Relaxed surfaces of AuAg2Li3Ga6O12 (C2/m)

Miller indices refer to the conventional cell with roughly a = 15.3 Å, b = 3.0 Å, c = 11.0 Å, beta = 90.0°. A slab's termination, or an adsorbate's site, needn't be the most stable one. Unless it was free, the lattice is the bulk crystal's, which may come from another functional.

A (201) slab (8 Ag, 4 Au, 24 Ga, 12 Li and 48 O atoms), relaxed in r2SCAN with the first 34 atoms held:
96
Lattice="5.9002 0 0 -1.475 13.4111 0 0 0 26.9767" pbc="T T F"
Au 0 0 11.39
Au 2.95 0 11.39
O 1.475 3.208 12.274
O 4.425 3.208 12.274
Ga 0 4.506 12.402
Ga 2.95 4.506 12.402
Li 0 7.425 12.43
Li 2.95 7.425 12.43
O 1.475 9.012 12.399
O 4.425 9.012 12.399
O 1.475 5.883 12.485
O 4.425 5.883 12.485
Ga 0 10.37 12.458
Ga 2.95 10.37 12.458
O 1.475 11.715 12.568
O 4.425 11.715 12.568
Ag 1.475 1.464 13.488
Ag 4.425 1.464 13.488
O 0 4.65 14.364
O 2.95 4.65 14.364
Ga 1.475 5.942 14.498
Ga 4.425 5.942 14.498
Li 1.475 8.891 14.534
Li 4.425 8.891 14.534
O 0 10.475 14.452
O 2.95 10.475 14.452
O 0 7.308 14.616
O 2.95 7.308 14.616
Ga 1.475 11.841 14.57
Ga 4.425 11.841 14.57
O 0 13.132 14.704
O 2.95 13.132 14.704
Ag 0 2.907 15.58
Ag 2.95 2.907 15.58
Ag 4.425 10.588 7.472
O 1.474 0.324 7.987
O 4.427 0.326 7.986
O 4.425 6.093 8.248
Ga 0.001 1.479 8.322
Ga 2.95 1.483 8.316
O 1.475 2.883 8.339
O 4.424 2.887 8.338
Li 0.011 4.572 8.287
Li 2.938 4.573 8.288
O 1.475 6.029 8.263
O 4.425 8.641 8.345
Ga 0.025 7.309 8.423
Ga 2.925 7.309 8.423
O 1.475 8.619 8.356
Ag 0.028 12.022 9.246
Ag 2.923 12.023 9.247
O 0 1.701 10.259
O 2.95 1.699 10.256
Ga 1.475 3.056 10.318
Ga 4.425 3.058 10.318
Ga 1.475 8.942 10.299
O -0.001 4.399 10.387
O 2.951 4.399 10.388
Li 1.475 5.979 10.405
Li 4.425 5.992 10.396
O -0.01 7.55 10.374
O 2.961 7.55 10.374
Ga 4.425 8.914 10.36
O -0.003 10.24 10.457
O 2.954 10.24 10.457
O 1.474 6.048 16.549
O 4.426 6.048 16.549
Ga 0 7.409 16.629
O 1.465 8.763 16.599
O 4.435 8.763 16.599
Li -0.001 10.348 16.587
Li 2.95 10.359 16.577
O 1.474 11.899 16.587
O 4.426 11.899 16.587
O 0 1.154 16.721
O 2.95 1.154 16.724
Ga 2.95 7.382 16.683
Ga 0 13.259 16.665
Ga 2.95 13.26 16.665
Au 1.502 4.325 17.732
Au 4.398 4.326 17.731
Ga 0 1.426 18.612
Ga 2.95 1.418 18.619
O 0 7.707 18.629
O 2.95 7.718 18.617
Ga 1.498 9.023 18.552
Ga 4.402 9.023 18.552
O 1.474 0.048 18.682
O 4.426 0.052 18.683
O 0 10.251 18.724
O 2.95 10.304 18.714
Li 1.482 11.747 18.709
Li 4.418 11.75 18.71
O 1.478 2.626 18.9
O 4.422 2.628 18.899
Ag -0.001 5.748 19.522

A (201) slab (8 Ag, 4 Au, 24 Ga, 12 Li and 48 O atoms), relaxed in r2SCAN:
96
Lattice="2.9501 0 0 0 26.8222 0 0 0 26.9767" pbc="T T F"
Au 0 26.817 7.349
O 1.475 3.285 8.013
O 0 16.663 8.081
Ga 0 4.466 8.336
O 1.475 5.831 8.336
Li 0 7.568 8.263
O 1.475 8.954 8.267
Li 1.475 20.73 8.285
O 0 22.302 8.265
O 0 24.855 8.27
Ga 0 10.256 8.398
O 1.475 11.528 8.357
Ga 1.475 17.79 8.397
O 0 19.244 8.395
Ga 1.475 23.503 8.41
Ag 1.475 1.538 9.172
Ag 0 14.847 9.171
O 0 4.649 10.26
Ga 1.475 5.984 10.338
Ga 1.475 11.826 10.263
O 1.475 18.065 10.319
O 1.475 23.846 10.323
Ga 0 25.221 10.302
Li 1.475 8.949 10.392
O 0 10.443 10.385
O 0 13.147 10.421
Ga 0 19.351 10.382
Li 0 22.218 10.446
O 1.475 26.528 10.374
O 0 7.297 10.468
O 1.475 20.727 10.513
Ag 0 2.892 11.371
Ag 1.475 16.258 11.386
O 0 25.312 12.318
O 1.475 6.08 12.353
Li 0 10.381 12.407
O 1.475 11.923 12.355
Ga 0 13.237 12.408
O 0 19.5 12.398
Li 1.475 23.748 12.436
Ga 1.475 26.666 12.388
O 0 1.135 12.513
Ga 0 7.456 12.463
O 1.475 8.763 12.518
Ga 1.475 20.828 12.506
O 1.475 14.556 12.563
O 0 22.19 12.56
Au 1.475 4.387 13.47
Au 0 17.767 13.506
O 0 7.598 14.414
O 1.475 26.787 14.417
Ga 0 1.326 14.471
O 0 13.391 14.459
Ga 1.475 14.698 14.514
O 1.475 21.019 14.464
Li 0 25.228 14.541
O 1.475 2.654 14.579
Ga 1.475 8.917 14.569
O 0 10.231 14.622
Li 1.475 11.773 14.57
O 0 16.074 14.624
Ga 0 22.31 14.588
O 1.475 23.664 14.659
Ag 0 5.896 15.59
Ag 1.475 19.262 15.605
O 0 1.427 16.464
O 1.475 14.857 16.508
Li 1.475 26.758 16.531
Ga 1.475 2.803 16.595
O 1.475 9.007 16.556
O 1.475 11.711 16.591
Li 0 13.205 16.585
Ga 0 16.17 16.639
O 0 22.448 16.602
O 0 4.089 16.658
Ga 0 10.328 16.714
O 1.475 17.505 16.717
Ga 1.475 23.755 16.675
O 0 25.13 16.654
Ag 1.475 7.307 17.806
Ag 0 20.616 17.804
O 1.475 2.91 18.581
Ga 0 4.364 18.579
O 0 10.626 18.62
Ga 1.475 11.898 18.579
O 0 16.323 18.641
Ga 1.475 17.688 18.641
Ga 0 25.474 18.567
Li 0 1.424 18.692
O 0 13.2 18.71
Li 1.475 14.586 18.714
O 1.475 24.121 18.706
O 1.475 26.674 18.712
O 1.475 5.491 18.896
O 0 18.869 18.964
Au 1.475 22.16 19.627

A (201) slab (4 Ag, 2 Au, 12 Ga, 6 Li and 24 O atoms), relaxed in r2SCAN with the first 16 atoms held:
48
Lattice="2.9501 0 0 -1.475 13.4111 0 0 0 26.1008" pbc="T T F"
O 1.475 12.247 11.398
Ga 1.475 0.135 11.526
O 0 4.641 11.523
O 0 1.511 11.609
Li 1.475 3.054 11.554
Ga 1.475 5.998 11.582
O 0 7.344 11.692
Ag 1.475 10.504 12.612
O 1.475 0.279 13.488
Ga 0 1.57 13.622
O 1.475 6.103 13.576
O 1.475 2.936 13.741
Li 0 4.52 13.658
Ga 0 7.47 13.694
O 1.475 8.761 13.828
Ag 0 11.947 14.704
O 1.475 9.329 7.176
Li 1.475 0.286 7.387
O 0 1.701 7.392
Ga 1.475 3.002 7.536
O 0 4.278 7.521
Ga 0 10.482 7.469
O 1.475 11.886 7.486
Ag 1.475 7.548 8.296
Ga 0 4.551 9.427
O 0 10.716 9.425
Ga 1.475 12.097 9.428
O 1.475 0.011 9.528
Li 0 1.662 9.476
O 1.475 3.17 9.534
O 1.475 5.877 9.61
Au 0 9.017 10.528
O 0 1.681 15.695
O 0 4.389 15.742
Li 1.475 6.008 15.673
O 0 7.53 15.725
Ga 1.475 3.029 15.75
Ga 1.475 8.893 15.774
O 0 10.198 15.858
Au 1.475 13.358 16.873
Ga 0 4.685 17.673
Ga 0 10.445 17.749
O 1.475 3.353 17.766
Li 0 7.413 17.822
O 1.475 9.08 17.814
O 1.475 5.913 17.851
O 1.475 11.654 18.032
Ag 1.475 1.382 18.774

A (401) slab (6 Ag, 3 Au, 18 Ga, 9 Li and 36 O atoms), relaxed in r2SCAN with the first 27 atoms held:
72
Lattice="2.9501 0 0 -1.475 23.3147 0 0 0 25.4276" pbc="T T F"
O 1.475 14.865 10.817
Li 0 6.87 10.881
O 0 22.152 10.993
O 1.475 8.406 11.279
Ga 0 16.131 11.286
Au 1.475 12.914 11.494
Ga 0 9.697 11.702
O 1.475 17.422 11.709
O 0 3.676 11.995
Li 0 18.959 12.107
O 1.475 10.963 12.171
Ga 1.475 4.883 12.473
O 1.475 20.458 12.471
Ag 0 1.669 12.696
Ga 0 21.762 12.922
O 0 6.167 12.955
O 0 15.764 13.211
Li 1.475 7.714 13.303
O 1.475 22.978 13.395
O 0 9.261 13.651
Ga 1.475 16.981 13.684
Ag 0 13.758 13.91
Ga 1.475 10.544 14.133
O 0 18.284 14.135
O 1.475 4.464 14.434
Li 1.475 19.784 14.498
O 0 11.752 14.61
O 0 2.069 7.173
O 1.475 19.044 7.621
Au 0 0.095 7.815
Ga 1.475 3.098 7.77
O 0 4.496 8.115
Ga 0 20.035 8.077
O 0 14.102 8.31
Li 1.475 6.029 8.456
O 1.475 21.475 8.456
O 0 7.606 8.859
Ga 1.475 15.141 8.883
Ag 0 12.105 8.993
Li 1.475 17.964 9.245
Ga 1.475 8.728 9.342
O 0 16.484 9.317
O 1.475 2.857 9.678
O 0 10.051 9.695
O 0 19.724 10.039
Ga 0 4.08 10.067
Ag 1.475 0.814 10.286
O 1.475 5.407 10.544
Ga 1.475 20.949 10.453
Ga 0 5.676 14.873
O 0 21.31 14.919
Au 1.475 2.505 15.106
O 1.475 7.004 15.298
Ga 1.475 22.588 15.311
Li 0 8.559 15.609
O 1.475 16.615 15.741
O 1.475 0.571 15.75
Ga 0 17.957 16.046
O 1.475 10.093 16.18
Ag 1.475 14.583 16.381
Ga 0 11.577 16.493
O 1.475 19.071 16.557
O 0 5.346 16.927
Li 0 20.623 16.89
O 1.475 12.546 17.12
Ga 1.475 6.606 17.194
O 1.475 22.195 17.267
Ag 0 3.242 17.597
Ga 1.475 0.236 17.678
O 0 7.814 17.7
Li 1.475 9.048 17.766
O 0 1.242 18.311

A (001) slab (4 Ag, 2 Au, 12 Ga, 6 Li and 24 O atoms), relaxed in r2SCAN with the first 6 atoms held:
48
Lattice="5.9002 0 0 -1.475 7.6585 0 0 0 25.4172" pbc="T T F"
Au 0 0 12.709
Au 2.95 0 12.709
Ag 1.475 2.559 12.704
Ag 4.425 2.559 12.704
Ag 0 5.1 12.713
Ag 2.95 5.1 12.713
Li 4.479 2.522 7.6
Li 2.902 5.085 7.61
Li 1.414 7.624 7.622
O 3.012 1.639 8.491
O 4.368 4.228 8.45
O 2.901 6.776 8.512
O -0.046 1.718 8.555
O 1.52 4.275 8.555
O 0.031 6.85 8.589
Ga 1.439 0.887 9.549
Ga 0.033 3.425 9.531
Ga 4.45 5.965 9.537
Ga 2.939 3.401 9.634
Ga 4.442 0.853 9.651
Ga 1.456 5.935 9.665
O 1.481 2.54 10.576
O 4.424 2.58 10.586
O -0.029 5.081 10.577
O 2.981 5.121 10.597
O 4.421 7.652 10.633
O 2.954 0.011 10.653
O 2.942 0.013 14.778
O 1.475 2.546 14.82
O 4.427 2.575 14.84
O -0.031 5.075 14.83
O 4.427 7.64 14.766
O 2.978 5.114 14.85
Ga -0.018 1.721 15.765
Ga 1.493 4.262 15.778
Ga 0.009 6.804 15.76
Ga 2.982 1.692 15.859
Ga 4.399 4.232 15.91
Ga 2.914 6.772 15.865
O 4.466 0.804 16.826
O 1.425 5.96 16.842
O 1.409 0.883 16.901
O 2.917 3.37 16.883
O 4.481 5.999 16.941
O 0.049 3.446 16.96
Li 5.835 0.026 17.803
Li 1.531 2.566 17.808
Li 0.055 5.148 17.812

A (31-4) slab (12 Ag, 6 Au, 36 Ga, 18 Li and 72 O atoms), relaxed in r2SCAN:
144
Lattice="8.845 0 0 2.9445 15.023 0 0 0 24.6963" pbc="T T F"
O 2.953 13.264 7.228
O 5.893 13.264 7.225
O 8.838 13.272 7.228
Ga 4.422 12.004 7.438
Ga 7.366 12.012 7.437
Ga 10.317 12.021 7.439
O 2.942 10.709 7.488
O 5.894 10.704 7.482
O 8.846 10.719 7.483
Ag 1.356 1.81 7.748
Ag 4.428 1.824 7.726
Li 4.404 9.331 7.683
Li 7.392 9.347 7.688
Li 10.308 9.345 7.68
Au 7.293 1.834 7.869
O 2.921 5.09 8.001
O 8.823 5.105 8.018
O 5.866 7.613 8.009
O 2.944 7.662 8.018
O 8.829 7.682 8.003
O 5.871 5.061 8.1
Ga 1.452 6.314 8.194
Ga 4.386 6.297 8.21
Ga 7.365 6.314 8.222
O 1.478 0.109 9.036
O 4.416 0.115 9.03
O 7.388 0.104 9.013
Ga 2.968 13.8 9.078
Ga 5.894 13.824 9.07
Ga 8.824 13.815 9.073
Ag 2.914 3.523 9.411
O 4.424 12.465 9.398
O 7.367 12.476 9.398
O 10.314 12.492 9.398
Au 5.862 3.551 9.455
Ag 8.84 3.563 9.464
Li 2.943 10.973 9.593
Li 5.903 10.992 9.598
Li 8.835 10.995 9.597
O 4.4 9.409 9.902
O 10.32 9.447 9.903
O 7.355 9.452 9.877
Ga 2.922 8.113 9.968
Ga 5.892 8.12 9.978
Ga 8.831 8.129 9.967
O 4.401 6.745 10.102
O 1.455 6.788 10.066
O 7.36 6.795 10.082
O 2.936 1.948 10.841
O 5.895 1.99 10.816
Ga 1.474 0.58 10.945
Ga 4.406 0.589 10.931
O 8.844 1.939 10.857
Ga 7.385 0.581 10.958
O 2.94 14.278 11.106
O 5.893 14.283 11.119
O 8.847 14.32 11.096
Ag 1.461 5.203 11.416
Au 4.413 5.199 11.416
Ag 7.37 5.207 11.433
Li 4.44 12.737 11.419
Li 7.333 12.746 11.415
Li 10.317 12.732 11.415
O 2.93 11.127 11.804
O 5.884 11.167 11.776
O 8.846 11.164 11.791
O 2.935 8.483 11.946
O 5.889 8.522 11.913
O 8.829 8.527 11.906
Ga 4.423 9.828 11.9
Ga 7.357 9.837 11.883
Ga 10.299 9.825 11.888
Ga 2.936 2.335 12.796
Ga 5.905 2.338 12.809
Ga 8.846 2.326 12.813
O 1.47 3.641 12.783
O 7.375 3.636 12.79
O 4.424 3.68 12.751
O 1.474 0.995 12.92
O 4.428 1.036 12.893
O 7.358 0.999 12.906
Au 2.946 6.964 13.28
Ag 5.898 6.96 13.28
Ag 8.833 6.956 13.264
Li 2.97 14.44 13.281
Li 5.863 14.449 13.277
Li 8.831 14.454 13.281
O 4.41 12.902 13.577
O 7.363 12.908 13.59
O 10.302 12.866 13.6
Ga 8.818 11.582 13.738
O 7.359 10.224 13.839
Ga 2.952 11.574 13.765
Ga 5.885 11.583 13.751
O 4.422 10.215 13.856
O 10.309 10.173 13.881
O 2.958 5.418 14.594
O 5.903 5.375 14.63
O 8.844 5.367 14.614
Ga 1.467 4.043 14.718
Ga 7.373 4.034 14.73
Ga 4.437 4.05 14.729
O 5.884 2.715 14.794
O 8.849 2.711 14.819
O 2.959 2.753 14.794
Li 1.456 1.171 15.099
Li 4.416 1.19 15.104
Li 7.369 1.168 15.099
Ag 7.363 8.6 15.232
Au 10.342 8.612 15.242
Ag 4.445 8.64 15.285
O 2.936 14.71 15.298
O 5.879 14.721 15.298
O 8.834 14.694 15.299
Ga 4.409 13.362 15.626
Ga 7.336 13.386 15.618
Ga 10.324 13.371 15.623
O 2.943 12.048 15.666
O 5.881 12.054 15.661
O 8.816 12.059 15.683
Ga 5.907 5.848 16.502
Ga 8.838 5.848 16.474
Ga 2.973 5.865 16.486
O 1.487 7.102 16.596
O 4.415 4.5 16.678
O 7.375 4.481 16.693
O 1.493 4.55 16.688
O 4.437 7.073 16.696
O 7.381 7.058 16.678
Au 8.911 10.329 16.827
Ag 6.002 10.353 16.948
Li 2.955 2.832 17.013
Li 5.896 2.818 17.016
Li 8.812 2.816 17.008
Ag 2.931 10.339 16.971
O 7.358 1.444 17.213
O 1.464 1.459 17.214
O 4.417 1.454 17.208
Ga 5.887 0.142 17.258
Ga 2.936 0.159 17.258
Ga 8.838 0.151 17.259
O 4.41 13.922 17.471
O 7.351 13.922 17.468
O 10.31 13.914 17.469
